Relaxed structures from a DFT study of Al at the Σ5 (001) twist grain boundary in bcc Mo

They can include metastable forms and reference structures, such as a clean host or a free molecule. Learned potentials proposed many of the starting structures, and made any amorphous part.

A periodic cell (AlMo163), relaxed in r2SCAN with the first 32 atoms held:
164
Lattice="9.9636 0 0 0 9.9636 0 -1.9842 1.9842 26.1971" pbc="T T T"
Mo 8.542 0.077 0
Mo 5.398 1.915 0
Mo 3.56 5.059 0
Mo 0.416 6.897 0
Mo 2.547 2.244 0.391
Mo 6.412 4.729 0.389
Mo 7.529 7.226 0.391
Mo 1.431 9.711 0.389
Mo 3.637 0.346 1.726
Mo 0.344 1.646 1.73
Mo 8.619 5.328 1.726
Mo 5.326 6.629 1.73
Mo 7.367 2.426 1.924
Mo 4.48 3.487 1.946
Mo 1.596 4.55 1.923
Mo 2.384 7.408 1.924
Mo 9.462 8.469 1.946
Mo 6.578 9.532 1.923
Mo 4.986 2.981 24.251
Mo 1.066 5.079 24.274
Mo 3.925 5.868 24.273
Mo 0.004 7.963 24.251
Mo 6.049 10.062 24.274
Mo -1.057 10.85 24.273
Mo 1.845 2.138 24.471
Mo -1.837 3.827 24.467
Mo 6.827 7.12 24.471
Mo 3.145 8.81 24.467
Mo 6.228 4.914 25.808
Mo -1.239 6.03 25.807
Mo 1.246 9.896 25.808
Mo 3.743 11.012 25.807
Mo 8.488 0.494 3.425
Mo 5.457 1.499 3.414
Mo 2.484 2.454 3.413
Mo 9.464 3.485 3.41
Mo 6.477 4.522 3.403
Mo 3.505 5.478 3.418
Mo 0.475 6.478 3.421
Mo 7.466 7.436 3.401
Mo 4.481 8.47 3.417
Mo 1.498 9.505 3.398
Mo 3.484 0.487 4.942
Mo 0.494 1.509 4.941
Mo 8.477 5.471 4.946
Mo 5.476 6.48 4.946
Mo 7.469 2.491 4.992
Mo 4.483 3.481 4.997
Mo 1.502 4.483 4.989
Mo 2.486 7.471 4.992
Mo 9.465 8.475 5.003
Mo 6.474 9.465 4.994
Mo 5.484 1.493 6.549
Mo 9.461 3.486 6.543
Mo 6.474 4.487 6.543
Mo 1.489 9.462 6.541
Mo 2.492 2.488 6.583
Mo 3.491 5.482 6.554
Mo 0.495 6.477 6.556
Mo 7.473 7.474 6.552
Mo 4.487 8.47 6.551
Mo 8.471 10.458 6.563
Mo 0.479 1.483 8.085
Mo 7.478 2.488 8.116
Mo 4.508 3.489 8.128
Mo 1.481 4.513 8.132
Mo 8.459 5.478 8.108
Mo 5.476 6.481 8.1
Mo 2.494 7.472 8.116
Mo 3.491 10.446 8.09
Mo -0.493 8.451 8.159
Mo 6.481 9.472 8.153
Mo 5.436 1.5 9.684
Al 2.505 2.554 9.722
Mo -0.436 3.469 9.684
Mo 6.469 4.482 9.677
Mo 3.476 5.398 9.706
Mo 0.504 6.487 9.694
Mo 7.479 7.505 9.697
Mo 4.505 8.449 9.687
Mo 1.478 9.502 9.684
Mo 8.448 10.424 9.707
Mo 0.481 1.476 11.178
Mo 7.573 2.553 11.171
Mo 8.371 5.405 11.172
Mo 5.477 6.473 11.156
Mo 2.591 7.541 11.171
Mo 3.406 10.384 11.189
Mo 4.647 3.341 11.391
Mo 1.354 4.632 11.387
Mo -0.356 8.309 11.375
Mo 6.333 9.62 11.371
Mo 2.422 2.701 12.669
Mo 3.554 5.234 12.721
Mo 7.405 7.7 12.704
Mo 8.527 10.21 12.721
Mo -0.472 3.106 13.058
Mo 6.418 4.871 13.079
Mo 4.548 8.057 13.077
Mo 1.44 9.852 13.091
Mo 6.723 2.045 13.478
Mo -0.743 5.916 13.493
Mo 1.746 7.012 13.476
Mo 4.243 10.88 13.49
Mo 4.831 3.133 14.834
Mo 1.157 4.81 14.813
Mo -0.144 8.119 14.828
Mo 6.136 9.803 14.828
Mo 1.932 1.888 15
Mo 7.973 3.979 15.05
Mo 4.06 6.081 15.02
Mo 6.91 6.867 15.021
Mo 2.99 8.957 15.042
Mo -0.921 11.062 15.02
Mo 6.941 1.98 16.491
Mo 0.005 3.005 16.506
Mo 2.997 3.98 16.505
Mo 5.986 4.955 16.514
Mo -0.954 5.979 16.495
Mo 1.957 6.959 16.488
Mo 4.984 7.986 16.511
Mo 7.977 8.963 16.503
Mo 1.004 9.937 16.512
Mo 4.025 10.962 16.494
Mo 4.976 2.985 18.041
Mo 1.01 4.974 18.041
Mo -0.006 7.968 18.037
Mo 5.992 9.957 18.045
Mo 1.997 1.98 18.085
Mo 7.975 3.978 18.1
Mo 3.99 5.975 18.083
Mo 6.98 6.963 18.093
Mo 2.993 8.96 18.097
Mo -0.99 10.957 18.082
Mo 6.976 1.988 19.637
Mo 0.005 2.985 19.648
Mo 2.994 3.975 19.643
Mo -0.991 5.971 19.646
Mo 1.994 6.971 19.637
Mo 4.987 7.967 19.649
Mo 7.977 8.958 19.642
Mo 3.99 10.953 19.646
Mo 5.986 4.972 19.655
Mo 1.005 9.954 19.654
Mo 1.988 1.987 21.248
Mo 4.987 2.983 21.194
Mo 1.001 4.98 21.201
Mo 3.989 5.968 21.209
Mo 6.97 6.969 21.25
Mo 0.005 7.965 21.193
Mo 5.983 9.962 21.202
Mo -0.992 10.95 21.208
Mo 7.987 3.976 21.252
Mo 3.005 8.958 21.252
Mo 6.976 2.006 22.779
Mo 0.005 2.982 22.786
Mo 2.997 3.957 22.783
Mo 6.021 4.979 22.799
Mo -1.028 5.966 22.796
Mo 1.995 6.989 22.778
Mo 4.986 7.964 22.787
Mo 7.979 8.939 22.783
Mo 1.038 9.962 22.799
Mo 3.953 10.948 22.796

A periodic cell (AlMo163), relaxed in r2SCAN with the first 32 atoms held:
164
Lattice="9.9636 0 0 0 9.9636 0 -1.9842 1.9842 26.1971" pbc="T T T"
Mo 8.542 0.077 0
Mo 5.398 1.915 0
Mo 3.56 5.059 0
Mo 0.416 6.897 0
Mo 2.547 2.244 0.391
Mo 6.412 4.729 0.389
Mo 7.529 7.226 0.391
Mo 1.431 9.711 0.389
Mo 3.637 0.346 1.726
Mo 0.344 1.646 1.73
Mo 8.619 5.328 1.726
Mo 5.326 6.629 1.73
Mo 7.367 2.426 1.924
Mo 4.48 3.487 1.946
Mo 1.596 4.55 1.923
Mo 2.384 7.408 1.924
Mo 9.462 8.469 1.946
Mo 6.578 9.532 1.923
Mo 4.986 2.981 24.251
Mo 1.066 5.079 24.274
Mo 3.925 5.868 24.273
Mo 0.004 7.963 24.251
Mo 6.049 10.062 24.274
Mo -1.057 10.85 24.273
Mo 1.845 2.138 24.471
Mo -1.837 3.827 24.467
Mo 6.827 7.12 24.471
Mo 3.145 8.81 24.467
Mo 6.228 4.914 25.808
Mo -1.239 6.03 25.807
Mo 1.246 9.896 25.808
Mo 3.743 11.012 25.807
Mo 8.486 0.494 3.42
Mo 5.456 1.497 3.413
Mo 2.483 2.453 3.4
Mo 9.462 3.487 3.41
Mo 6.477 4.521 3.396
Mo 3.505 5.477 3.417
Mo 0.473 6.479 3.413
Mo 7.464 7.435 3.399
Mo 4.481 8.469 3.409
Mo 1.496 9.505 3.395
Mo 3.485 0.488 4.947
Mo 0.492 1.506 4.944
Mo 8.468 5.47 4.946
Mo 5.474 6.486 4.944
Mo 7.467 2.49 4.986
Mo 4.483 3.486 5
Mo 1.497 4.483 4.993
Mo 2.484 7.472 4.984
Mo 9.464 8.469 5.003
Mo 6.478 9.465 4.996
Mo 9.467 3.486 6.546
Mo 6.473 4.487 6.539
Mo 0.492 6.478 6.549
Mo 7.47 7.474 6.548
Mo 4.484 8.469 6.546
Mo 1.487 9.471 6.537
Mo 5.474 1.496 6.551
Mo 2.488 2.492 6.553
Mo 3.488 5.476 6.555
Mo 8.466 10.459 6.562
Mo 0.493 1.498 8.097
Mo 7.475 2.486 8.112
Mo 8.461 5.479 8.101
Mo 5.476 6.479 8.095
Mo 2.491 7.473 8.102
Mo 3.475 10.466 8.102
Mo 4.484 3.478 8.155
Mo 1.492 4.495 8.154
Mo -0.502 8.46 8.164
Mo 6.468 9.473 8.157
Mo 5.472 1.503 9.682
Mo 2.498 2.531 9.709
Mo -0.481 3.486 9.684
Mo 6.46 4.488 9.669
Mo 3.482 5.447 9.697
Mo 0.498 6.474 9.672
Mo 7.475 7.513 9.695
Mo 4.491 8.478 9.674
Mo 1.465 9.481 9.668
Mo 8.444 10.415 9.72
Mo 0.49 1.5 11.149
Mo 5.493 6.473 11.135
Mo 2.555 7.545 11.135
Mo 7.568 2.568 11.177
Mo 8.374 5.41 11.177
Mo 3.364 10.407 11.18
Mo 4.648 3.34 11.378
Mo 1.343 4.655 11.382
Mo -0.289 8.288 11.406
Mo 6.255 9.631 11.396
Mo 2.44 2.775 12.707
Mo 3.589 5.283 12.69
Mo 7.424 7.722 12.68
Mo 8.506 10.196 12.685
Mo -0.392 3.035 13.117
Mo 6.427 4.91 13.123
Al 4.649 8.048 13.142
Mo 1.324 9.996 13.168
Mo 6.735 2.036 13.484
Mo -0.729 5.92 13.472
Mo 1.835 7.053 13.499
Mo 4.215 10.894 13.49
Mo 4.833 3.131 14.815
Mo 1.146 4.851 14.822
Mo -0.114 8.095 14.825
Mo 6.13 9.785 14.818
Mo 1.934 1.903 15.022
Mo 7.976 3.968 15.031
Mo 6.939 6.856 15.012
Mo 2.985 8.976 15.033
Mo -0.929 11.04 15.017
Mo 4.052 6.013 15.073
Mo 6.938 1.968 16.486
Mo 0 3.001 16.51
Mo 2.992 3.979 16.512
Mo 6 4.946 16.522
Mo -0.955 5.977 16.492
Mo 1.968 6.968 16.506
Mo 4.992 7.972 16.508
Mo 7.984 8.957 16.5
Mo 1.005 9.942 16.523
Mo 4.024 10.952 16.506
Mo 4.978 2.979 18.04
Mo 1.014 4.976 18.047
Mo -0.006 7.966 18.043
Mo 5.989 9.952 18.045
Mo 1.994 1.979 18.096
Mo 7.978 3.977 18.097
Mo 3.992 5.972 18.097
Mo 6.983 6.96 18.093
Mo 2.994 8.959 18.096
Mo -0.996 10.956 18.084
Mo 6.977 1.985 19.637
Mo 2.995 3.975 19.645
Mo -0.991 5.971 19.645
Mo 1.993 6.97 19.642
Mo 4.987 7.965 19.647
Mo 7.977 8.956 19.642
Mo 3.991 10.952 19.649
Mo 0.003 2.984 19.652
Mo 5.987 4.969 19.658
Mo 1.004 9.956 19.657
Mo 4.987 2.981 21.194
Mo 1.001 4.979 21.204
Mo 3.989 5.967 21.212
Mo 6.968 6.968 21.249
Mo 0.004 7.964 21.197
Mo 5.983 9.961 21.201
Mo -0.993 10.949 21.21
Mo 1.988 1.987 21.252
Mo 7.986 3.975 21.253
Mo 3.004 8.956 21.253
Mo 6.976 2.005 22.779
Mo 0.005 2.982 22.79
Mo 2.997 3.956 22.784
Mo 6.022 4.979 22.802
Mo -1.029 5.966 22.797
Mo 1.995 6.987 22.78
Mo 4.986 7.963 22.788
Mo 7.978 8.939 22.784
Mo 1.038 9.96 22.801
Mo 3.953 10.946 22.798

A slab (AlMo163), relaxed in r2SCAN with the first 32 atoms held:
164
Lattice="9.9636 0 0 0 9.9636 0 0 0 38.3" pbc="T T F"
Mo 6.091 0.108 15.738
Mo 8.925 0.887 15.743
Mo 5.013 2.987 15.703
Mo 1.109 5.09 15.738
Mo 3.943 5.869 15.743
Mo 0.031 7.969 15.703
Mo 1.841 2.189 15.95
Mo 8.189 3.787 15.952
Mo 6.823 7.171 15.95
Mo 3.207 8.769 15.952
Mo 3.747 1.057 17.239
Mo 6.282 4.921 17.241
Mo 8.729 6.039 17.239
Mo 1.3 9.903 17.241
Mo 6.525 2.136 17.725
Mo 3.495 3.86 17.706
Mo 1.543 7.118 17.725
Mo 8.477 8.842 17.706
Mo 9.441 1.721 18.032
Mo 0.591 4.265 18.031
Mo 4.458 6.703 18.032
Mo 5.572 9.247 18.031
Mo 1.653 2.368 19.405
Mo 8.374 3.621 19.4
Mo 6.635 7.35 19.405
Mo 3.392 8.603 19.4
Mo 7.506 0.505 19.589
Mo 4.61 1.551 19.585
Mo 5.417 4.436 19.588
Mo 2.524 5.487 19.589
Mo 9.592 6.533 19.585
Mo 0.435 9.418 19.588
Al 6.013 9.949 6.384
Mo 8.885 0.942 6.543
Mo 2.023 2.207 6.531
Mo 5.063 2.812 6.534
Mo 8.135 4.233 6.5
Mo 0.861 4.822 6.499
Mo 0.192 7.949 6.539
Mo 4.017 5.985 6.561
Mo 6.954 6.909 6.551
Mo 3.063 9.013 6.563
Mo 1.037 0.005 7.882
Mo 4.013 1.007 7.944
Mo 7.015 1.994 7.939
Mo 0.026 2.963 7.936
Mo 3.043 4.012 7.925
Mo 5.997 4.984 7.9
Mo 2.041 6.985 7.922
Mo 5.003 7.949 7.934
Mo 8.039 8.964 7.92
Mo 9.012 6.017 7.963
Mo 5.021 2.991 9.547
Mo 8.003 3.992 9.539
Mo 1.035 4.99 9.543
Mo 6.015 9.959 9.489
Mo 9.004 0.986 9.552
Mo 2.026 1.996 9.553
Mo 4.031 5.976 9.57
Mo 7.008 6.981 9.571
Mo 0.052 7.99 9.552
Mo 3.028 8.973 9.57
Mo 1.038 0.007 11.095
Mo 4.023 1 11.105
Mo 7.013 1.991 11.09
Mo 0.025 2.992 11.094
Mo 3.029 3.979 11.094
Mo 6.021 4.979 11.098
Mo 9 5.993 11.114
Mo 2.034 6.981 11.096
Mo 5.018 7.971 11.097
Mo 8.01 8.967 11.089
Mo 6.014 0.014 12.653
Mo 9.006 0.989 12.678
Mo 2.02 2 12.718
Mo 5.017 2.993 12.667
Mo 8.018 3.98 12.714
Mo 1.03 4.995 12.673
Mo 4.025 5.974 12.681
Mo 7 6.978 12.726
Mo 0.034 7.976 12.665
Mo 3.035 8.965 12.726
Mo 7.008 2.012 14.226
Mo 0.035 2.993 14.221
Mo 3.026 3.965 14.228
Mo 2.026 6.996 14.23
Mo 5.018 7.975 14.224
Mo 8.009 8.948 14.227
Mo 1.071 0.011 14.255
Mo 3.981 0.99 14.258
Mo 6.055 4.99 14.255
Mo 8.96 5.97 14.259
Mo 2.523 0.504 21.051
Mo 9.501 1.537 21.054
Mo 6.527 2.494 21.066
Mo 3.5 3.496 21.064
Mo 0.528 4.455 21.055
Mo 7.504 5.486 21.051
Mo 4.519 6.519 21.054
Mo 1.545 7.476 21.066
Mo 8.482 8.478 21.064
Mo 5.51 9.437 21.054
Mo 1.528 2.488 22.621
Mo 8.499 3.503 22.622
Mo 6.51 7.47 22.621
Mo 3.518 8.485 22.622
Mo 7.503 0.505 22.658
Mo 4.518 1.502 22.658
Mo 5.509 4.49 22.658
Mo 2.522 5.487 22.658
Mo 9.499 6.484 22.658
Mo 0.527 9.472 22.658
Mo 2.521 0.503 24.197
Mo 9.497 1.507 24.197
Mo 6.511 2.498 24.196
Mo 3.518 3.491 24.203
Mo 0.531 4.49 24.196
Mo 7.503 5.485 24.197
Mo 4.515 6.488 24.197
Mo 1.53 7.48 24.196
Mo 8.5 8.473 24.202
Mo 5.513 9.472 24.196
Mo 7.502 0.508 25.804
Mo 4.522 1.503 25.802
Mo 1.528 2.497 25.782
Mo 8.497 3.493 25.795
Mo 5.512 4.489 25.802
Mo 2.52 5.49 25.804
Mo 9.504 6.485 25.802
Mo 6.51 7.479 25.782
Mo 3.515 8.474 25.795
Mo 0.53 9.471 25.802
Mo 2.522 0.495 27.344
Mo 9.487 1.502 27.342
Mo 6.509 2.498 27.317
Mo 3.529 3.493 27.345
Mo 0.53 4.501 27.341
Mo 7.503 5.477 27.344
Mo 4.505 6.484 27.342
Mo 1.527 7.48 27.317
Mo 8.511 8.475 27.344
Mo 5.512 9.483 27.341
Mo 1.526 2.497 28.899
Mo 6.508 7.479 28.899
Mo 7.484 0.515 28.982
Mo 4.525 1.522 28.984
Mo 8.493 3.476 28.982
Mo 5.532 4.482 28.982
Mo 2.502 5.496 28.982
Mo 9.507 6.504 28.984
Mo 3.511 8.458 28.982
Mo 0.55 9.464 28.982
Mo 6.51 2.5 30.324
Mo 1.528 7.482 30.324
Mo 2.536 0.636 30.422
Mo 9.626 1.488 30.421
Mo 3.389 3.51 30.423
Mo 0.516 4.362 30.42
Mo 7.518 5.618 30.422
Mo 4.644 6.47 30.421
Mo 8.37 8.491 30.423
Mo 5.497 9.344 30.42
Mo 1.526 2.501 31.806
Mo 6.508 7.482 31.806

A slab (AlMo163), relaxed in r2SCAN with the first 32 atoms held:
164
Lattice="9.9636 0 0 0 9.9636 0 0 0 38.3" pbc="T T F"
Mo 6.091 0.108 15.738
Mo 8.925 0.887 15.743
Mo 5.013 2.987 15.703
Mo 1.109 5.09 15.738
Mo 3.943 5.869 15.743
Mo 0.031 7.969 15.703
Mo 1.841 2.189 15.95
Mo 8.189 3.787 15.952
Mo 6.823 7.171 15.95
Mo 3.207 8.769 15.952
Mo 3.747 1.057 17.239
Mo 6.282 4.921 17.241
Mo 8.729 6.039 17.239
Mo 1.3 9.903 17.241
Mo 6.525 2.136 17.725
Mo 3.495 3.86 17.706
Mo 1.543 7.118 17.725
Mo 8.477 8.842 17.706
Mo 9.441 1.721 18.032
Mo 0.591 4.265 18.031
Mo 4.458 6.703 18.032
Mo 5.572 9.247 18.031
Mo 1.653 2.368 19.405
Mo 8.374 3.621 19.4
Mo 6.635 7.35 19.405
Mo 3.392 8.603 19.4
Mo 7.506 0.505 19.589
Mo 4.61 1.551 19.585
Mo 5.417 4.436 19.588
Mo 2.524 5.487 19.589
Mo 9.592 6.533 19.585
Mo 0.435 9.418 19.588
Al 2.033 2.005 6.389
Mo 9.137 1.044 6.544
Mo 7.89 3.979 6.55
Mo 1.08 5.097 6.54
Mo 7.152 7.16 6.502
Mo 9.872 7.717 6.497
Mo 2.988 9.151 6.534
Mo 6.01 9.733 6.52
Mo 4.966 2.964 6.562
Mo 4.049 5.955 6.559
Mo 1.03 0.003 7.946
Mo 4.035 0.985 7.945
Mo 7.01 1.996 7.879
Mo 0.005 2.996 7.913
Mo 3.042 4.008 7.935
Mo 6.007 4.972 7.922
Mo 2.049 6.981 7.902
Mo 5 7.943 7.927
Mo 8.019 8.997 7.941
Mo 8.993 5.939 7.962
Mo 6.015 0.003 9.537
Mo 2.029 2.006 9.501
Mo 0.041 7.965 9.523
Mo 9.005 1.005 9.552
Mo 5.019 2.985 9.555
Mo 7.993 3.969 9.57
Mo 1.034 4.983 9.556
Mo 4.017 5.974 9.569
Mo 7.007 6.973 9.552
Mo 3.024 8.968 9.562
Mo 1.036 0.006 11.104
Mo 4.012 0.996 11.106
Mo 7.007 1.99 11.083
Mo 0.034 2.987 11.088
Mo 3.025 3.985 11.096
Mo 6.013 4.978 11.106
Mo 8.998 5.966 11.114
Mo 2.026 6.982 11.088
Mo 5.017 7.976 11.095
Mo 8.02 8.964 11.096
Mo 6.01 0.008 12.669
Mo 9.003 0.988 12.678
Mo 2.018 1.996 12.7
Mo 5.016 2.99 12.669
Mo 8.018 3.977 12.723
Mo 1.028 4.994 12.677
Mo 4.019 5.966 12.681
Mo 6.999 6.978 12.72
Mo 0.032 7.973 12.657
Mo 3.034 8.962 12.723
Mo 7.007 2.01 14.225
Mo 0.035 2.989 14.219
Mo 3.025 3.964 14.229
Mo 2.024 6.994 14.225
Mo 5.018 7.972 14.221
Mo 8.01 8.945 14.229
Mo 1.072 0.01 14.256
Mo 3.977 0.986 14.258
Mo 6.053 4.988 14.259
Mo 8.961 5.967 14.262
Mo 2.523 0.504 21.051
Mo 9.501 1.536 21.055
Mo 6.527 2.494 21.066
Mo 3.5 3.496 21.064
Mo 0.528 4.455 21.054
Mo 7.505 5.486 21.051
Mo 4.519 6.518 21.054
Mo 1.545 7.475 21.066
Mo 8.482 8.478 21.064
Mo 5.51 9.437 21.055
Mo 1.528 2.488 22.621
Mo 8.5 3.503 22.622
Mo 6.51 7.47 22.621
Mo 3.518 8.485 22.622
Mo 7.503 0.505 22.658
Mo 4.517 1.502 22.658
Mo 5.509 4.49 22.658
Mo 2.522 5.487 22.658
Mo 9.499 6.484 22.658
Mo 0.527 9.472 22.658
Mo 2.521 0.503 24.197
Mo 9.496 1.506 24.197
Mo 6.511 2.498 24.196
Mo 3.518 3.491 24.203
Mo 0.531 4.49 24.196
Mo 7.503 5.485 24.197
Mo 4.515 6.488 24.196
Mo 1.53 7.48 24.196
Mo 8.499 8.473 24.203
Mo 5.513 9.472 24.196
Mo 7.502 0.508 25.804
Mo 4.522 1.503 25.803
Mo 1.528 2.497 25.782
Mo 8.497 3.492 25.796
Mo 5.511 4.489 25.802
Mo 2.52 5.49 25.804
Mo 9.504 6.485 25.803
Mo 6.51 7.479 25.782
Mo 3.515 8.474 25.796
Mo 0.53 9.471 25.802
Mo 2.522 0.495 27.344
Mo 9.487 1.502 27.342
Mo 6.509 2.498 27.317
Mo 3.529 3.493 27.345
Mo 0.53 4.501 27.341
Mo 7.503 5.477 27.344
Mo 4.505 6.484 27.342
Mo 1.527 7.48 27.317
Mo 8.511 8.475 27.345
Mo 5.512 9.483 27.341
Mo 1.526 2.497 28.899
Mo 6.508 7.479 28.899
Mo 7.484 0.515 28.982
Mo 4.525 1.522 28.984
Mo 8.492 3.476 28.983
Mo 5.531 4.482 28.982
Mo 2.502 5.496 28.982
Mo 9.507 6.504 28.984
Mo 3.511 8.457 28.983
Mo 0.549 9.464 28.982
Mo 6.51 2.5 30.324
Mo 1.528 7.482 30.324
Mo 2.535 0.636 30.422
Mo 9.626 1.488 30.421
Mo 3.388 3.509 30.424
Mo 0.515 4.362 30.42
Mo 7.517 5.618 30.422
Mo 4.644 6.47 30.421
Mo 8.37 8.491 30.424
Mo 5.497 9.344 30.42
Mo 1.526 2.501 31.806
Mo 6.508 7.482 31.806

A slab (AlMo163), relaxed in r2SCAN with the first 32 atoms held:
164
Lattice="9.9636 0 0 0 9.9636 0 0 0 38.3" pbc="T T F"
Mo 6.091 0.108 15.738
Mo 8.925 0.887 15.743
Mo 5.013 2.987 15.703
Mo 1.109 5.09 15.738
Mo 3.943 5.869 15.743
Mo 0.031 7.969 15.703
Mo 1.841 2.189 15.95
Mo 8.189 3.787 15.952
Mo 6.823 7.171 15.95
Mo 3.207 8.769 15.952
Mo 3.747 1.057 17.239
Mo 6.282 4.921 17.241
Mo 8.729 6.039 17.239
Mo 1.3 9.903 17.241
Mo 6.525 2.136 17.725
Mo 3.495 3.86 17.706
Mo 1.543 7.118 17.725
Mo 8.477 8.842 17.706
Mo 9.441 1.721 18.032
Mo 0.591 4.265 18.031
Mo 4.458 6.703 18.032
Mo 5.572 9.247 18.031
Mo 1.653 2.368 19.405
Mo 8.374 3.621 19.4
Mo 6.635 7.35 19.405
Mo 3.392 8.603 19.4
Mo 7.506 0.505 19.589
Mo 4.61 1.551 19.585
Mo 5.417 4.436 19.588
Mo 2.524 5.487 19.589
Mo 9.592 6.533 19.585
Mo 0.435 9.418 19.588
Mo 8.778 1.11 6.5
Mo 2.245 1.884 6.504
Mo 4.791 3.1 6.502
Mo 8.226 3.88 6.505
Mo 0.804 5.091 6.501
Mo 4.242 5.868 6.501
Mo 6.784 7.079 6.505
Mo 0.256 7.859 6.502
Mo 2.801 9.075 6.504
Mo 6.232 9.85 6.501
Mo 1.016 0.008 7.945
Mo 4.031 0.988 7.945
Mo 6.992 1.999 7.942
Mo 0.047 2.98 7.94
Mo 3.007 3.991 7.943
Mo 6.024 4.974 7.946
Mo 8.986 5.985 7.946
Mo 2.04 6.968 7.943
Mo 5 7.979 7.941
Mo 8.019 8.96 7.942
Mo 6.013 0.001 9.538
Mo 8.998 0.994 9.538
Mo 5.011 2.988 9.535
Mo 8.006 3.983 9.549
Mo 1.025 4.986 9.538
Mo 4.022 5.973 9.538
Mo 7.005 6.976 9.549
Mo 0.037 7.971 9.535
Mo 2.027 1.992 9.55
Mo 3.02 8.967 9.55
Mo 4.014 0.997 11.111
Mo 7.004 1.995 11.099
Mo 0.034 2.988 11.098
Mo 3.023 3.982 11.099
Mo 6.017 4.98 11.109
Mo 8.995 5.979 11.109
Mo 2.025 6.977 11.099
Mo 5.014 7.971 11.098
Mo 8.007 8.964 11.098
Mo 1.033 9.962 11.111
Mo 6.012 0.007 12.674
Mo 8.999 0.989 12.675
Mo 2.017 1.996 12.721
Mo 5.013 2.99 12.665
Mo 8.016 3.981 12.721
Mo 1.025 4.992 12.673
Mo 4.022 5.967 12.674
Mo 6.996 6.978 12.721
Mo 0.034 7.969 12.665
Mo 3.031 8.962 12.721
Mo 7.006 2.013 14.229
Mo 0.033 2.987 14.222
Mo 3.025 3.965 14.23
Mo 2.024 6.994 14.23
Mo 5.015 7.972 14.222
Mo 8.006 8.947 14.229
Mo 1.072 0.007 14.261
Mo 3.976 0.988 14.26
Mo 6.051 4.991 14.26
Mo 8.961 5.968 14.259
Mo 2.522 0.503 21.051
Mo 9.5 1.534 21.057
Mo 6.527 2.493 21.066
Mo 3.5 3.496 21.066
Mo 0.529 4.453 21.053
Mo 7.505 5.485 21.055
Mo 4.518 6.519 21.053
Mo 1.544 7.475 21.071
Mo 8.482 8.477 21.064
Mo 5.509 9.437 21.057
Mo 1.529 2.487 22.622
Mo 8.5 3.503 22.619
Mo 6.511 7.468 22.621
Mo 3.516 8.483 22.62
Mo 7.505 0.505 22.655
Mo 4.519 1.5 22.656
Mo 5.509 4.488 22.654
Mo 2.523 5.487 22.657
Mo 9.503 6.484 22.657
Mo 0.528 9.47 22.657
Mo 2.52 0.502 24.196
Mo 9.496 1.502 24.199
Mo 6.512 2.497 24.196
Mo 3.519 3.494 24.206
Mo 0.533 4.489 24.195
Mo 7.506 5.483 24.2
Mo 4.515 6.489 24.197
Mo 1.529 7.479 24.22
Mo 8.5 8.471 24.202
Mo 5.51 9.471 24.2
Mo 7.512 0.508 25.801
Mo 4.523 1.494 25.799
Mo 1.528 2.497 25.785
Mo 8.497 3.5 25.792
Mo 5.504 4.487 25.799
Mo 2.518 5.489 25.799
Mo 9.505 6.488 25.798
Mo 6.511 7.478 25.784
Mo 3.515 8.469 25.791
Mo 0.533 9.47 25.798
Mo 2.524 0.498 27.338
Mo 9.486 1.505 27.335
Mo 6.509 2.497 27.318
Mo 3.531 3.489 27.339
Mo 0.529 4.497 27.335
Mo 7.501 5.475 27.339
Mo 4.511 6.482 27.336
Mo 8.507 8.475 27.339
Mo 5.516 9.483 27.335
Mo 1.529 7.479 27.391
Mo 1.528 2.496 28.902
Mo 6.508 7.477 28.902
Mo 7.482 0.499 28.987
Mo 4.51 1.523 28.989
Mo 8.508 3.473 28.987
Mo 5.535 4.495 28.988
Mo 2.52 5.445 28.957
Mo 9.457 6.489 28.959
Mo 3.562 8.472 28.959
Mo 0.534 9.513 28.959
Mo 6.513 2.498 30.329
Mo 2.493 0.563 30.417
Mo 9.599 1.556 30.417
Mo 3.418 3.441 30.42
Mo 0.563 4.432 30.414
Mo 7.453 5.587 30.419
Mo 4.573 6.513 30.417
Al 1.528 7.478 30.443
Mo 8.443 8.445 30.419
Mo 5.564 9.372 30.416
Mo 1.527 2.498 31.782
Mo 6.509 7.481 31.782
